Relaxed crystal structures

LiI (P63/mmc), relaxed in r2SCAN:
{"group": "P6_3/mmc", "cell": {"a": 4.232, "c": 6.996}, "sites": [["Li", "2a", 0, 0, 0], ["I", "2c", "1/3", "2/3", 0.25]]}

LiCuCl2 (P63/mmc), relaxed in r2SCAN:
{"group": "P6_3/mmc", "cell": {"a": 3.723, "c": 13.857}, "sites": [["Li", "2a", 0, 0, 0], ["Cu", "2c", "1/3", "2/3", 0.25], ["Cl", "4f", "1/3", "2/3", 0.0983]]}

Li3B2I (P63/mmc), relaxed in r2SCAN:
{"group": "P6_3/mmc", "cell": {"a": 7.14, "c": 6.035}, "sites": [["Li", "6h", 0.17, 0.34, 0.25], ["B", "4e", 0, 0, 0.1242], ["I", "2d", "1/3", "2/3", 0.75]]}

Li4HgAs2 (P63/mmc), relaxed in r2SCAN:
{"group": "P6_3/mmc", "cell": {"a": 4.494, "c": 16.696}, "sites": [["Hg", "2c", "1/3", "2/3", 0.25], ["As", "4f", "1/3", "2/3", 0.1008], ["Li", "4f", "1/3", "2/3", 0.5595], ["Li", "4e", 0, 0, 0.1213]]}

Na2Li2HgAs2 (P63/mmc), no spin, relaxed in r2SCAN:
{"group": "P6_3/mmc", "cell": {"a": 4.887, "c": 16.577}, "sites": [["Hg", "2c", "1/3", "2/3", 0.25], ["As", "4f", "1/3", "2/3", 0.0995], ["Li", "4f", "1/3", "2/3", 0.5583], ["Na", "4e", 0, 0, 0.1322]]}

KLiPt (P63/mmc), relaxed in r2SCAN:
{"group": "P6_3/mmc", "cell": {"a": 4.323, "c": 9.153}, "sites": [["K", "2a", 0, 0, 0], ["Li", "2d", "1/3", "2/3", 0.75], ["Pt", "2c", "1/3", "2/3", 0.25]]}

NaLiTe (P63/mmc), no spin, relaxed in r2SCAN:
{"group": "P6_3/mmc", "cell": {"a": 4.697, "c": 7.808}, "sites": [["Na", "2a", 0, 0, 0], ["Li", "2d", "1/3", "2/3", 0.75], ["Te", "2c", "1/3", "2/3", 0.25]]}

NaLiTe (P63/mmc), relaxed in r2SCAN:
{"group": "P6_3/mmc", "cell": {"a": 4.697, "c": 7.808}, "sites": [["Na", "2a", 0, 0, 0], ["Li", "2d", "1/3", "2/3", 0.75], ["Te", "2c", "1/3", "2/3", 0.25]]}

Li5AuAs2 (P63/mmc), relaxed in r2SCAN:
{"group": "P6_3/mmc", "cell": {"a": 4.351, "c": 16.439}, "sites": [["Au", "2c", "1/3", "2/3", 0.25], ["As", "4f", "1/3", "2/3", 0.0985], ["Li", "4f", "1/3", "2/3", 0.5714], ["Li", "4e", 0, 0, 0.1601], ["Li", "2a", 0, 0, 0]]}

Na2Li3AuSb2 (P63/mmc), no spin, relaxed in r2SCAN:
{"group": "P6_3/mmc", "cell": {"a": 4.891, "c": 17.773}, "sites": [["Au", "2c", "1/3", "2/3", 0.25], ["Sb", "4f", "1/3", "2/3", 0.098], ["Li", "4f", "1/3", "2/3", 0.5672], ["Na", "4e", 0, 0, 0.1679], ["Li", "2a", 0, 0, 0]]}

Na2Li3AuSb2 (P63/mmc), relaxed in r2SCAN:
{"group": "P6_3/mmc", "cell": {"a": 4.891, "c": 17.774}, "sites": [["Au", "2c", "1/3", "2/3", 0.25], ["Sb", "4f", "1/3", "2/3", 0.098], ["Li", "4f", "1/3", "2/3", 0.5673], ["Na", "4e", 0, 0, 0.1679], ["Li", "2a", 0, 0, 0]]}
